Relaxed structures from a DFT study of an adatom of Se on free-standing monolayer 1T-PtSe2

They can include metastable forms and reference structures, such as a clean host or a free molecule. Learned potentials proposed many of the starting structures, and made any amorphous part.

A slab (Pt25Se51, charge +2, net moment 2 μB), relaxed in r2SCAN+rVV10:
76
Lattice="18.4222 0 0 -9.2111 15.9541 0 0 0 19" pbc="T T F"
Se 9.178 1.087 7.511
Se 12.888 1.079 7.476
Se 11.004 4.283 7.503
Se 14.72 4.254 7.476
Se -1.821 7.43 7.519
Se 12.859 7.462 7.511
Se 0.024 10.622 7.547
Se 1.867 13.816 7.519
Se 16.593 1.057 7.619
Se 7.292 4.256 7.61
Se 1.858 7.428 7.602
Se 5.516 7.452 7.624
Se 9.171 7.511 7.61
Se -3.677 10.648 7.561
Se 3.708 10.632 7.602
Se -1.849 13.815 7.561
Se 5.409 1.048 7.694
Se 0.041 4.217 7.654
Se 3.63 4.201 7.714
Se 7.388 10.71 7.714
Se 11.008 10.746 7.694
Se 5.58 13.811 7.654
Se -5.523 13.824 7.79
Se 1.775 0.944 8.025
Se 9.281 13.945 8.025
Pt 11.053 0.018 8.808
Pt 12.87 3.206 8.804
Pt 14.722 6.373 8.808
Pt 7.382 0.003 8.875
Pt 14.681 0.024 8.897
Pt 9.19 3.198 8.868
Pt 16.53 3.229 8.897
Pt 0 6.381 8.915
Pt 7.358 6.388 8.942
Pt 11.037 6.396 8.868
Pt -1.824 9.551 8.86
Pt 1.852 9.567 8.907
Pt 12.9 9.559 8.875
Pt 0.028 12.758 8.86
Pt 3.685 12.763 8.914
Pt 5.5 3.177 9.011
Pt 3.683 6.378 8.963
Pt 5.529 9.575 8.962
Pt 9.21 9.603 9.011
Pt -3.62 12.726 8.965
Pt 1.822 3.183 9.116
Pt 7.366 12.785 9.116
Pt -7.284 12.734 9.208
Pt -5.459 15.895 9.207
Pt 18.209 0.123 9.308
Se 11.057 2.135 10.148
Se 12.891 5.31 10.148
Se 7.403 2.108 10.243
Se 14.666 2.168 10.188
Se 9.227 5.309 10.221
Se -1.891 5.354 10.203
Se -3.676 8.471 10.162
Se -0.003 8.509 10.217
Se 11.087 8.488 10.243
Se -1.761 11.653 10.22
Se 1.841 11.703 10.217
Se 0.037 14.902 10.162
Se 3.629 14.914 10.202
Se 5.538 5.324 10.299
Se 1.829 5.373 10.317
Se 3.681 8.51 10.264
Se 7.37 8.496 10.299
Se -5.384 11.564 10.343
Se 5.472 11.683 10.316
Se -3.495 14.835 10.342
Se 3.708 2.136 10.45
Se -0.145 2.348 10.452
Se 9.215 11.675 10.45
Se 7.106 14.904 10.452
Se -6.605 14.449 10.907
Se -8.514 15.552 11.524

A slab (Pt25Se51, charge +2), relaxed in r2SCAN+rVV10:
76
Lattice="18.4222 0 0 -9.2111 15.9541 0 0 0 19" pbc="T T F"
Se 14.69 4.284 7.504
Se 9.183 1.051 7.615
Se 12.915 1.074 7.567
Se 16.56 1.095 7.593
Se 10.984 4.257 7.55
Se -1.824 7.45 7.573
Se 9.15 7.482 7.644
Se 12.846 7.465 7.555
Se 0.028 10.638 7.617
Se -3.678 10.66 7.625
Se -1.847 13.814 7.645
Se 1.892 13.823 7.605
Se 0.041 4.224 7.665
Se 7.273 4.224 7.674
Se 1.858 7.436 7.651
Se 5.504 7.45 7.681
Se 3.709 10.649 7.681
Se 10.999 10.73 7.728
Se 5.605 13.828 7.735
Se 5.39 1.021 7.779
Se 3.635 4.19 7.759
Se 7.368 10.714 7.777
Se -5.539 13.806 7.845
Se 1.76 0.918 8.032
Se 9.253 13.907 8.04
Pt 11.087 0.025 8.892
Pt 9.179 3.178 8.933
Pt 12.859 3.219 8.855
Pt 16.507 3.26 8.896
Pt -0.003 6.38 8.949
Pt 11.019 6.385 8.899
Pt 14.71 6.398 8.856
Pt -1.826 9.565 8.924
Pt 12.889 9.564 8.922
Pt 0.038 12.767 8.936
Pt 14.727 0.055 8.96
Pt 3.673 6.366 9.011
Pt 7.341 6.369 8.988
Pt 1.849 9.568 8.97
Pt 5.518 9.568 9.031
Pt 9.198 9.578 9.036
Pt -3.631 12.731 9.036
Pt 3.705 12.775 9.005
Pt -1.838 15.951 8.964
Pt 1.81 3.155 9.122
Pt 5.481 3.162 9.083
Pt -7.307 12.71 9.247
Pt 7.364 12.767 9.203
Pt 18.161 0.131 9.252
Pt -5.504 15.874 9.266
Se 11.065 2.15 10.223
Se 14.673 2.205 10.231
Se 12.874 5.326 10.182
Se -1.903 5.363 10.225
Se -3.688 8.488 10.214
Se 0.05 14.912 10.242
Se 7.386 2.109 10.324
Se 1.812 5.34 10.34
Se 9.213 5.299 10.262
Se -0.009 8.5 10.264
Se 3.669 8.492 10.32
Se 7.364 8.476 10.339
Se 11.071 8.476 10.269
Se -1.764 11.665 10.287
Se 1.846 11.703 10.287
Se 3.677 14.923 10.3
Se -0.189 2.345 10.426
Se 5.522 5.314 10.355
Se -5.404 11.561 10.395
Se 5.469 11.663 10.404
Se -3.541 14.838 10.417
Se 3.665 2.123 10.502
Se 9.211 11.629 10.495
Se 7.133 14.848 10.577
Se -6.678 14.442 10.959
Se -8.652 15.511 11.496

A slab (Pt25Se51, charge +2, net moment 2 μB), relaxed in r2SCAN+rVV10:
76
Lattice="18.4222 0 0 -9.2111 15.9541 0 0 0 19" pbc="T T F"
Se 9.22 1.068 7.046
Se 7.375 4.267 7.037
Se 5.529 7.462 7.045
Se 9.221 7.465 7.049
Se 1.848 1.062 7.092
Se 5.526 1.069 7.052
Se 12.906 1.053 7.088
Se 16.583 1.052 7.126
Se -0.007 4.245 7.093
Se 14.758 4.244 7.091
Se 3.681 4.256 7.054
Se 11.07 4.256 7.052
Se -1.839 7.441 7.08
Se 1.832 7.447 7.063
Se 12.913 7.451 7.067
Se -3.678 10.636 7.077
Se -0.006 10.633 7.072
Se 3.673 10.648 7.072
Se 7.37 10.664 7.086
Se 11.067 10.656 7.082
Se -5.526 13.825 7.087
Se -1.843 13.824 7.062
Se 1.842 13.819 7.074
Se 5.519 13.821 7.11
Se 9.215 13.826 7.12
Pt 3.704 0.004 8.404
Pt 7.372 0.003 8.377
Pt -1.837 3.187 8.444
Pt 1.857 3.195 8.406
Pt 5.535 3.199 8.375
Pt 9.213 3.196 8.372
Pt 12.894 3.186 8.401
Pt -3.681 6.376 8.408
Pt 0.002 6.377 8.407
Pt 3.688 6.386 8.378
Pt 7.372 6.392 8.371
Pt 11.056 6.385 8.381
Pt -5.52 9.57 8.404
Pt -1.842 9.565 8.406
Pt 1.835 9.567 8.396
Pt 5.524 9.579 8.386
Pt 9.212 9.582 8.393
Pt -7.355 12.765 8.436
Pt -3.677 12.76 8.404
Pt -0.008 12.757 8.396
Pt 3.668 12.758 8.422
Pt 1.832 15.952 8.391
Pt 0.044 0.013 8.464
Pt 14.7 0.002 8.457
Pt 7.362 12.735 8.453
Se 3.71 2.135 9.726
Se 7.373 2.131 9.702
Se 11.037 2.126 9.72
Se -1.84 5.319 9.749
Se 1.86 5.319 9.722
Se 5.536 5.321 9.701
Se 9.204 5.318 9.701
Se 12.881 5.31 9.72
Se -3.688 8.499 9.736
Se 0.002 8.5 9.733
Se 3.692 8.505 9.709
Se 7.366 8.506 9.716
Se 11.042 8.504 9.714
Se -5.513 11.691 9.744
Se -1.842 11.692 9.732
Se 1.826 11.688 9.735
Se -3.668 14.894 9.721
Se -0.008 14.891 9.712
Se 7.387 14.923 9.732
Se 0.03 2.142 9.769
Se 14.719 2.134 9.766
Se 5.508 11.683 9.759
Se 9.219 11.687 9.763
Se -7.33 14.896 9.768
Se 3.65 14.885 9.761
Se 7.366 14.859 11.963

A slab (Pt25Se51), relaxed in r2SCAN+rVV10:
76
Lattice="18.4222 0 0 -9.2111 15.9541 0 0 0 19" pbc="T T F"
Se 9.188 1.096 7.501
Se 12.871 1.084 7.472
Se 11.001 4.286 7.504
Se 14.708 4.268 7.472
Se -1.821 7.435 7.531
Se 12.857 7.451 7.503
Se 1.863 13.815 7.529
Se 16.619 1.042 7.63
Se 7.304 4.266 7.612
Se 1.862 7.428 7.61
Se 5.516 7.453 7.641
Se 9.17 7.497 7.613
Se -3.676 10.643 7.569
Se 0.027 10.621 7.555
Se 3.71 10.629 7.61
Se -1.844 13.817 7.568
Se 5.446 1.071 7.672
Se 0.047 4.22 7.652
Se 3.638 4.203 7.719
Se 7.391 10.703 7.719
Se 11.008 10.703 7.673
Se 5.581 13.804 7.651
Se -5.511 13.818 7.763
Se 1.781 0.943 8.017
Se 9.286 13.943 8.018
Pt 11.041 0.014 8.817
Pt 12.86 3.212 8.803
Pt 14.721 6.387 8.819
Pt 7.393 0.005 8.877
Pt 14.678 0.022 8.882
Pt 9.193 3.204 8.864
Pt 16.532 3.233 8.882
Pt -0.001 6.381 8.914
Pt 11.033 6.392 8.865
Pt -1.824 9.556 8.869
Pt 1.852 9.568 8.913
Pt 12.904 9.551 8.879
Pt 0.024 12.757 8.868
Pt 3.685 12.766 8.913
Pt 5.511 3.185 9.005
Pt 3.679 6.378 8.973
Pt 7.355 6.391 8.95
Pt 5.528 9.581 8.973
Pt 9.209 9.591 9.005
Pt -3.623 12.728 8.965
Pt 1.819 3.182 9.109
Pt 7.365 12.79 9.109
Pt -7.282 12.719 9.166
Pt -5.445 15.901 9.166
Pt 18.234 0.11 9.329
Se 11.046 2.136 10.143
Se 12.885 5.321 10.144
Se 7.408 2.112 10.237
Se 14.664 2.171 10.16
Se 9.221 5.313 10.221
Se -1.898 5.353 10.188
Se -3.675 8.48 10.17
Se -0.006 8.51 10.218
Se 11.087 8.484 10.239
Se -1.768 11.658 10.225
Se 1.839 11.706 10.217
Se 0.031 14.898 10.169
Se 3.626 14.923 10.187
Se 5.531 5.325 10.303
Se 1.82 5.372 10.314
Se 3.676 8.515 10.27
Se 7.365 8.503 10.304
Se -5.389 11.558 10.326
Se 5.469 11.694 10.313
Se -3.491 14.844 10.325
Se 3.712 2.129 10.431
Se -0.162 2.344 10.424
Se 9.223 11.676 10.431
Se 7.101 14.925 10.423
Se -6.581 14.436 10.823
Se -8.452 15.524 11.528

A slab (Pt25Se51), relaxed in r2SCAN+rVV10:
76
Lattice="18.4222 0 0 -9.2111 15.9541 0 0 0 19" pbc="T T F"
Se 1.872 1.081 7.108
Se 5.532 1.065 7.115
Se 9.207 1.065 7.115
Se 12.866 1.081 7.108
Se 16.58 1.076 7.116
Se -0.002 4.258 7.129
Se 3.688 4.259 7.115
Se 7.369 4.256 7.109
Se 11.05 4.259 7.114
Se 14.741 4.258 7.129
Se -1.842 7.448 7.134
Se 1.839 7.448 7.13
Se 5.525 7.442 7.115
Se 9.213 7.442 7.115
Se 12.899 7.448 7.13
Se -3.683 10.636 7.135
Se -0.001 10.636 7.135
Se 3.681 10.638 7.13
Se 7.369 10.603 7.109
Se 11.057 10.638 7.13
Se -5.525 13.824 7.13
Se -1.842 13.824 7.13
Se 1.841 13.824 7.13
Se 5.517 13.822 7.117
Se 9.221 13.822 7.117
Pt 0.026 0.015 8.438
Pt 3.693 0.004 8.443
Pt 7.369 0.001 8.447
Pt 11.045 0.004 8.443
Pt 14.713 0.015 8.437
Pt 1.85 3.197 8.443
Pt 5.53 3.193 8.438
Pt 9.209 3.193 8.438
Pt 12.889 3.197 8.442
Pt 3.684 6.383 8.446
Pt 7.369 6.38 8.438
Pt 11.054 6.383 8.446
Pt 5.526 9.565 8.444
Pt 9.213 9.565 8.444
Pt 7.369 12.735 8.438
Pt -1.842 3.193 8.458
Pt -3.684 6.383 8.457
Pt 0 6.383 8.457
Pt -5.526 9.573 8.457
Pt -1.842 9.573 8.46
Pt 1.842 9.573 8.457
Pt -7.367 12.764 8.459
Pt -3.684 12.764 8.457
Pt 0 12.764 8.457
Pt 3.683 12.764 8.459
Se 7.369 14.891 9.673
Se 0.013 2.127 9.772
Se 3.692 2.133 9.767
Se 7.369 2.131 9.765
Se 11.046 2.133 9.767
Se 14.725 2.127 9.771
Se -1.842 5.318 9.783
Se 1.845 5.317 9.774
Se 5.529 5.318 9.765
Se 9.209 5.318 9.765
Se 12.893 5.317 9.774
Se -3.686 8.509 9.783
Se 0.002 8.509 9.783
Se 3.688 8.509 9.775
Se 7.369 8.501 9.768
Se 11.05 8.509 9.775
Se -5.527 11.701 9.783
Se -1.842 11.702 9.783
Se 1.843 11.701 9.784
Se 5.534 11.69 9.773
Se 9.205 11.69 9.773
Se -7.363 14.903 9.772
Se -3.685 14.895 9.775
Se 0.001 14.895 9.775
Se 3.679 14.903 9.772
Se 7.368 14.892 11.892

A slab (Pt25Se51, charge +1, net moment 1 μB), relaxed in r2SCAN+rVV10:
76
Lattice="18.4222 0 0 -9.2111 15.9541 0 0 0 19" pbc="T T F"
Se 9.183 1.079 7.534
Se 12.891 1.079 7.505
Se 11.001 4.268 7.516
Se 14.71 4.266 7.485
Se -1.822 7.441 7.536
Se 12.853 7.456 7.511
Se 1.872 13.819 7.548
Se 16.598 1.053 7.627
Se 7.291 4.247 7.628
Se 1.863 7.432 7.616
Se 5.515 7.453 7.646
Se 9.166 7.49 7.614
Se 0.027 10.628 7.57
Se 3.709 10.638 7.63
Se -3.676 10.651 7.578
Se -1.846 13.817 7.585
Se 5.417 1.049 7.708
Se 0.045 4.221 7.651
Se 3.64 4.201 7.725
Se 7.381 10.709 7.731
Se 11.008 10.719 7.684
Se 5.583 13.817 7.681
Se -5.521 13.813 7.788
Se 1.776 0.931 8.019
Se 9.276 13.928 8.025
Pt 11.058 0.021 8.835
Pt 12.867 3.211 8.823
Pt 14.716 6.392 8.823
Pt 7.383 0.004 8.898
Pt 14.691 0.032 8.918
Pt 9.189 3.192 8.884
Pt 16.529 3.24 8.891
Pt -0.001 6.382 8.917
Pt 11.031 6.387 8.87
Pt -1.826 9.56 8.879
Pt 1.85 9.569 8.926
Pt 12.897 9.558 8.882
Pt 0.028 12.762 8.883
Pt 3.688 12.77 8.941
Pt 5.498 3.176 9.029
Pt 3.68 6.376 8.977
Pt 7.353 6.382 8.955
Pt 5.525 9.577 8.986
Pt 9.207 9.588 9.004
Pt -3.623 12.729 8.983
Pt 1.82 3.173 9.102
Pt 7.363 12.781 9.137
Pt -7.288 12.713 9.194
Pt -5.465 15.888 9.204
Pt 18.218 0.113 9.304
Se 11.056 2.141 10.17
Se 14.673 2.182 10.193
Se 9.221 5.307 10.229
Se 12.883 5.324 10.153
Se -1.9 5.36 10.194
Se -3.681 8.484 10.175
Se -0.008 8.507 10.226
Se 11.081 8.482 10.239
Se -1.765 11.661 10.239
Se 1.838 11.706 10.235
Se 0.036 14.907 10.184
Se 3.638 14.923 10.228
Se 7.399 2.11 10.263
Se 5.531 5.323 10.314
Se 1.819 5.361 10.312
Se 3.674 8.508 10.28
Se 7.368 8.493 10.305
Se -5.388 11.557 10.347
Se 5.467 11.684 10.339
Se -0.161 2.343 10.42
Se 9.218 11.656 10.445
Se -3.506 14.84 10.355
Se 3.695 2.128 10.451
Se 7.118 14.895 10.478
Se -6.603 14.432 10.886
Se -8.526 15.498 11.515

A slab (Pt25Se51, charge +1, net moment 1 μB), relaxed in r2SCAN+rVV10:
76
Lattice="18.4222 0 0 -9.2111 15.9541 0 0 0 19" pbc="T T F"
Se 1.844 1.055 7.094
Se 5.525 1.063 7.071
Se 9.214 1.062 7.077
Se 12.889 1.067 7.1
Se 16.588 1.058 7.118
Se -0.012 4.249 7.1
Se 3.676 4.254 7.073
Se 7.368 4.257 7.064
Se 11.058 4.255 7.077
Se 14.745 4.251 7.104
Se -1.84 7.446 7.101
Se 12.905 7.448 7.09
Se 1.836 7.45 7.089
Se 5.525 7.455 7.073
Se 9.212 7.45 7.071
Se -3.676 10.633 7.102
Se 0.001 10.636 7.101
Se 7.377 10.643 7.094
Se 11.067 10.64 7.095
Se 3.683 10.652 7.1
Se -5.521 13.816 7.096
Se -1.839 13.82 7.091
Se 1.848 13.824 7.105
Se 5.534 13.822 7.118
Se 9.232 13.815 7.107
Pt 0.039 0.002 8.447
Pt 3.693 0 8.407
Pt 7.367 0.003 8.402
Pt 11.041 0.005 8.418
Pt 1.843 3.186 8.41
Pt 5.525 3.194 8.394
Pt 9.207 3.195 8.397
Pt 12.887 3.199 8.418
Pt 16.577 3.19 8.443
Pt -3.683 6.383 8.423
Pt 0.001 6.38 8.421
Pt 3.684 6.384 8.402
Pt 7.368 6.385 8.394
Pt 11.052 6.385 8.402
Pt -5.52 9.57 8.423
Pt -1.837 9.571 8.428
Pt 1.844 9.574 8.421
Pt 5.532 9.578 8.409
Pt 9.216 9.57 8.406
Pt 7.386 12.731 8.447
Pt -7.353 12.756 8.436
Pt -3.677 12.761 8.424
Pt 0 12.763 8.424
Pt 3.683 12.768 8.443
Pt 14.707 0.017 8.454
Se 3.694 2.13 9.733
Se 7.365 2.135 9.722
Se 11.037 2.138 9.739
Se 1.852 5.312 9.73
Se 5.529 5.319 9.72
Se 9.204 5.321 9.721
Se 12.885 5.322 9.738
Se 0.008 8.505 9.748
Se 3.696 8.507 9.73
Se 7.372 8.504 9.733
Se 11.048 8.506 9.732
Se -3.682 14.899 9.734
Se -0.009 14.9 9.739
Se 7.347 14.91 9.706
Se 0.014 2.131 9.762
Se 14.716 2.141 9.766
Se -1.842 5.321 9.754
Se -3.683 8.506 9.751
Se -5.515 11.695 9.757
Se -1.838 11.701 9.752
Se 1.84 11.7 9.755
Se 5.53 11.689 9.763
Se 9.227 11.683 9.767
Se -7.344 14.889 9.767
Se 3.661 14.904 9.768
Se 7.387 14.875 11.936

A slab (Pt25Se51, charge +1, net moment 1 μB), relaxed in HSE06:
76
Lattice="18.4601 0 0 -9.23 15.9869 0 0 0 19" pbc="T T F"
Se 1.833 1.048 7.113
Se 5.535 1.061 7.069
Se 9.233 1.061 7.071
Se 12.926 1.061 7.107
Se 16.616 1.06 7.137
Se -0.012 4.257 7.108
Se 3.683 4.261 7.072
Se 7.383 4.265 7.055
Se 11.083 4.263 7.071
Se 14.78 4.26 7.109
Se -1.843 7.46 7.109
Se 1.838 7.465 7.093
Se 5.536 7.471 7.071
Se 9.233 7.468 7.068
Se 12.934 7.464 7.092
Se -3.684 10.653 7.109
Se 0.001 10.655 7.11
Se 3.689 10.672 7.107
Se 7.391 10.685 7.116
Se 11.088 10.665 7.102
Se -5.536 13.842 7.103
Se -1.843 13.844 7.093
Se 1.852 13.847 7.109
Se 9.242 13.847 7.129
Se 5.541 13.853 7.137
Pt 0.04 0.006 8.447
Pt 3.705 0 8.389
Pt 7.384 0 8.378
Pt 11.062 0.004 8.395
Pt 14.726 0.021 8.45
Pt -1.847 3.2 8.432
Pt 1.852 3.196 8.393
Pt 5.54 3.199 8.366
Pt 9.226 3.2 8.366
Pt 12.912 3.206 8.395
Pt -3.69 6.395 8.407
Pt 0.002 6.393 8.406
Pt 3.694 6.395 8.378
Pt 7.384 6.394 8.365
Pt 11.076 6.396 8.377
Pt -5.532 9.588 8.405
Pt -1.842 9.589 8.413
Pt 1.847 9.591 8.406
Pt 5.542 9.59 8.392
Pt 9.235 9.585 8.388
Pt -7.369 12.782 8.425
Pt -3.685 12.786 8.406
Pt -0.001 12.788 8.408
Pt 3.687 12.789 8.432
Pt 7.395 12.755 8.449
Se 0.021 2.145 9.73
Se 3.71 2.137 9.689
Se 7.383 2.139 9.67
Se 11.056 2.143 9.69
Se 14.741 2.154 9.731
Se -1.845 5.334 9.718
Se 1.861 5.322 9.689
Se 5.545 5.326 9.67
Se 9.224 5.328 9.67
Se 12.908 5.33 9.693
Se -3.693 8.522 9.712
Se 0.008 8.521 9.712
Se 3.707 8.518 9.688
Se 7.388 8.511 9.689
Se 11.069 8.518 9.688
Se -5.525 11.717 9.718
Se -1.843 11.725 9.713
Se 1.841 11.72 9.719
Se 5.534 11.701 9.732
Se 9.248 11.697 9.731
Se -7.349 14.921 9.73
Se -3.686 14.931 9.69
Se -0.009 14.931 9.694
Se 3.657 14.932 9.732
Se 7.355 14.956 9.689
Se 7.398 14.894 11.945

A slab (Pt25Se51, charge +1, net moment 1 μB), relaxed in HSE06:
76
Lattice="18.4601 0 0 -9.23 15.9869 0 0 0 19" pbc="T T F"
Se 11.027 4.279 7.546
Se 14.745 4.271 7.53
Se 9.207 1.071 7.578
Se 12.919 1.071 7.553
Se 16.621 1.06 7.638
Se -1.819 7.45 7.59
Se 9.191 7.504 7.646
Se 12.893 7.471 7.558
Se 0.031 10.644 7.626
Se -3.675 10.668 7.635
Se -1.846 13.834 7.642
Se 1.879 13.837 7.604
Se 5.439 1.041 7.746
Se 0.045 4.223 7.697
Se 7.314 4.256 7.656
Se 1.867 7.442 7.665
Se 5.525 7.464 7.683
Se 3.721 10.654 7.674
Se 11.043 10.74 7.731
Se 5.604 13.838 7.72
Se 3.651 4.208 7.76
Se 7.405 10.72 7.764
Se -5.523 13.838 7.831
Se 1.797 0.941 8.026
Se 9.308 13.941 8.029
Pt 12.888 3.216 8.834
Pt 14.752 6.396 8.85
Pt 11.079 0.012 8.865
Pt 14.725 0.028 8.93
Pt 9.211 3.2 8.891
Pt 16.561 3.236 8.909
Pt 0.004 6.386 8.946
Pt 11.058 6.398 8.881
Pt -1.823 9.572 8.913
Pt 12.931 9.571 8.912
Pt 0.032 12.78 8.92
Pt -1.827 15.984 8.926
Pt 5.521 3.18 9.033
Pt 3.691 6.384 8.997
Pt 7.372 6.393 8.963
Pt 1.861 9.583 8.954
Pt 5.544 9.591 9.001
Pt 9.234 9.599 9.019
Pt -3.629 12.75 9.016
Pt 3.707 12.789 8.965
Pt 1.832 3.175 9.116
Pt 7.398 12.797 9.139
Pt -7.296 12.739 9.21
Pt -5.47 15.921 9.216
Pt 18.264 0.108 9.268
Se 12.908 5.326 10.147
Se 11.074 2.145 10.161
Se 14.695 2.181 10.183
Se 9.243 5.316 10.213
Se -1.898 5.356 10.2
Se -3.686 8.492 10.183
Se 0.001 8.516 10.234
Se 11.106 8.49 10.237
Se 1.855 11.724 10.242
Se 0.036 14.932 10.193
Se 3.657 14.95 10.225
Se 7.42 2.117 10.252
Se 5.55 5.328 10.301
Se 1.831 5.361 10.313
Se 3.693 8.52 10.279
Se 7.391 8.503 10.296
Se -1.767 11.678 10.252
Se 5.5 11.705 10.331
Se 3.714 2.135 10.438
Se -0.148 2.322 10.407
Se -5.407 11.584 10.353
Se 9.243 11.673 10.435
Se -3.521 14.871 10.359
Se 7.164 14.919 10.453
Se -6.617 14.463 10.887
Se -8.557 15.538 11.47

A slab (Pt25Se51), relaxed in HSE06:
76
Lattice="18.4601 0 0 -9.23 15.9869 0 0 0 19" pbc="T T F"
Se 1.869 1.079 7.125
Se 5.543 1.066 7.126
Se 9.226 1.066 7.126
Se 12.9 1.079 7.125
Se 16.615 1.076 7.133
Se -0.002 4.266 7.141
Se 3.695 4.267 7.126
Se 7.384 4.263 7.121
Se 11.073 4.267 7.126
Se 14.771 4.266 7.141
Se -1.846 7.462 7.145
Se 1.843 7.463 7.14
Se 5.537 7.457 7.127
Se 9.232 7.457 7.126
Se 12.926 7.463 7.14
Se 7.384 10.632 7.126
Se -3.69 10.657 7.145
Se -0.001 10.657 7.145
Se 3.689 10.659 7.141
Se 11.08 10.659 7.142
Se 5.529 13.85 7.133
Se -5.537 13.852 7.141
Se -1.846 13.851 7.14
Se 1.845 13.851 7.141
Se 9.239 13.85 7.134
Pt 0.024 0.014 8.433
Pt 3.701 0.003 8.433
Pt 7.385 0 8.435
Pt 11.069 0.003 8.433
Pt 14.745 0.014 8.433
Pt -1.846 3.2 8.448
Pt 1.853 3.203 8.432
Pt 5.541 3.199 8.427
Pt 9.228 3.199 8.427
Pt 12.916 3.203 8.432
Pt -3.691 6.395 8.445
Pt 0 6.395 8.445
Pt 3.692 6.395 8.435
Pt 7.384 6.392 8.427
Pt 11.076 6.395 8.435
Pt -5.537 9.592 8.446
Pt -1.846 9.592 8.449
Pt 1.846 9.592 8.446
Pt 5.537 9.584 8.434
Pt 9.232 9.584 8.433
Pt -7.382 12.789 8.449
Pt -3.691 12.789 8.446
Pt 0 12.789 8.446
Pt 3.69 12.788 8.449
Pt 7.384 12.762 8.434
Se 0.013 2.133 9.741
Se 3.7 2.136 9.735
Se 7.384 2.134 9.732
Se 11.069 2.136 9.735
Se 14.755 2.133 9.74
Se 1.849 5.327 9.741
Se 5.54 5.328 9.732
Se 9.228 5.328 9.732
Se 12.919 5.327 9.741
Se 3.695 8.524 9.742
Se 7.385 8.518 9.736
Se 11.074 8.524 9.742
Se 5.543 11.712 9.742
Se 9.225 11.712 9.742
Se -7.376 14.932 9.741
Se -3.691 14.924 9.742
Se 0 14.924 9.742
Se 3.685 14.932 9.741
Se 7.385 14.922 9.657
Se -1.846 5.329 9.75
Se -3.693 8.526 9.75
Se 0.001 8.526 9.75
Se -5.537 11.724 9.751
Se -1.846 11.725 9.75
Se 1.846 11.723 9.751
Se 7.386 14.926 11.879

A slab (Pt25Se51, charge +2), relaxed in HSE06:
76
Lattice="18.4601 0 0 -9.23 15.9869 0 0 0 19" pbc="T T F"
Se 12.946 1.065 7.51
Se 11.029 4.252 7.521
Se 14.757 4.271 7.47
Se -1.816 7.469 7.525
Se 12.887 7.466 7.501
Se 16.644 1.038 7.623
Se 9.203 1.067 7.562
Se 0.062 4.239 7.636
Se 7.302 4.232 7.643
Se 1.882 7.458 7.603
Se 5.542 7.466 7.635
Se 9.196 7.486 7.601
Se -3.673 10.684 7.578
Se 0.037 10.66 7.571
Se 3.725 10.663 7.63
Se 1.891 13.849 7.551
Se -1.847 13.853 7.6
Se 5.407 1.034 7.746
Se 3.663 4.208 7.725
Se 7.402 10.731 7.729
Se 11.044 10.739 7.677
Se 5.605 13.834 7.692
Se -5.544 13.84 7.814
Se 1.765 0.918 8.043
Se 9.285 13.939 8.043
Pt 11.106 0.021 8.819
Pt 12.92 3.209 8.797
Pt -3.699 6.408 8.789
Pt 11.068 6.387 8.843
Pt 7.401 0.002 8.904
Pt 14.753 0.021 8.906
Pt -1.872 3.244 8.854
Pt 9.216 3.187 8.882
Pt 0.015 6.405 8.879
Pt 3.704 6.393 8.944
Pt 7.381 6.386 8.929
Pt -5.521 9.579 8.857
Pt -1.817 9.587 8.857
Pt 1.865 9.592 8.904
Pt 0.041 12.796 8.866
Pt 3.706 12.792 8.93
Pt 5.507 3.176 9.034
Pt 5.547 9.591 8.96
Pt 9.241 9.595 8.966
Pt -3.625 12.76 8.973
Pt 1.833 3.182 9.068
Pt 7.376 12.786 9.14
Pt -7.301 12.721 9.191
Pt -5.495 15.912 9.225
Pt 18.246 0.102 9.318
Se 11.109 2.144 10.136
Se 12.934 5.33 10.103
Se -1.883 5.372 10.131
Se -3.671 8.502 10.13
Se 0.057 14.945 10.15
Se 7.418 2.115 10.248
Se 14.739 2.181 10.151
Se 9.255 5.313 10.19
Se 0.006 8.526 10.181
Se 3.694 8.523 10.233
Se 11.122 8.491 10.185
Se -1.753 11.692 10.202
Se 1.851 11.73 10.202
Se 3.676 14.949 10.202
Se 5.554 5.341 10.276
Se 1.839 5.375 10.253
Se 7.402 8.503 10.251
Se -5.389 11.579 10.311
Se 5.479 11.688 10.313
Se -3.53 14.872 10.339
Se 3.69 2.136 10.43
Se -0.154 2.333 10.361
Se 9.245 11.649 10.406
Se 7.156 14.894 10.49
Se -6.645 14.454 10.893
Se -8.593 15.449 11.53
